Relaxed surfaces of Ir3Ge (I4/mcm)

Miller indices refer to the conventional cell with roughly a = 5.3 Å, c = 8.3 Å. A slab's termination, or an adsorbate's site, needn't be the most stable one. Unless it was free, the lattice is the bulk crystal's, which may come from another functional.

A (101) slab (4 Ge and 12 Ir atoms), relaxed in RPBE:
16
Lattice="5.344 0 0 -2.672 4.9312 0 0 0 21.6141" pbc="T T F"
Ge 0.194 3.253 7.195
Ir 4.373 1.036 7.36
Ir 2.691 3.17 7.537
Ir 1.642 0.519 7.729
Ir 1.002 4.371 9.403
Ge 2.684 1.722 9.7
Ir 0.016 1.805 9.695
Ir -1.66 4.047 9.966
Ir 1.66 2.919 11.648
Ir 2.656 0.231 11.919
Ge -0.012 0.313 11.914
Ir -1.002 2.596 12.211
Ir 1.03 1.516 13.885
Ir 2.653 3.797 14.077
Ir 3.643 1 14.254
Ge -0.194 3.714 14.419

A (101) slab with CO added as an adsorbate (1 C, 4 Ge, 12 Ir and 1 O atoms), relaxed in RPBE with the first 8 atoms held:
18
Lattice="5.344 0 0 -2.672 4.9312 0 0 0 21.6141" pbc="T T F"
Ge 0.194 3.253 5.945
Ir 4.373 1.036 6.11
Ir 2.691 3.17 6.287
Ir 1.642 0.519 6.479
Ir 1.002 4.371 8.153
Ir 0.016 1.805 8.445
Ge 2.684 1.722 8.45
Ir -1.66 4.047 8.716
Ir 1.655 2.9 10.403
Ge 0.01 0.298 10.691
Ir 2.69 0.266 10.673
Ir -0.982 2.562 10.935
Ir 1.01 1.548 12.664
Ir 2.707 3.813 12.809
Ge -0.122 3.818 13.028
Ir 3.662 1.111 13.216
C 3.705 1.222 15.072
O 3.702 1.308 16.232

A (101) slab with CO added as an adsorbate (1 C, 4 Ge, 12 Ir and 1 O atoms), relaxed in RPBE with the first 8 atoms held:
18
Lattice="5.344 0 0 -2.672 4.9312 0 0 0 21.6141" pbc="T T F"
Ge 0.194 3.253 5.945
Ir 4.373 1.036 6.11
Ir 2.691 3.17 6.287
Ir 1.642 0.519 6.479
Ir 1.002 4.371 8.153
Ir 0.016 1.805 8.445
Ge 2.684 1.722 8.45
Ir -1.66 4.047 8.716
Ir 1.637 2.91 10.401
Ge 0.007 0.307 10.661
Ir 2.659 0.259 10.667
Ir -1.012 2.564 10.956
Ir 0.948 1.563 12.761
Ir 2.66 3.87 12.802
Ir 3.601 1.002 13.143
Ge -0.204 3.715 13.123
C 2.072 1.461 14.438
O 2.008 1.575 15.618
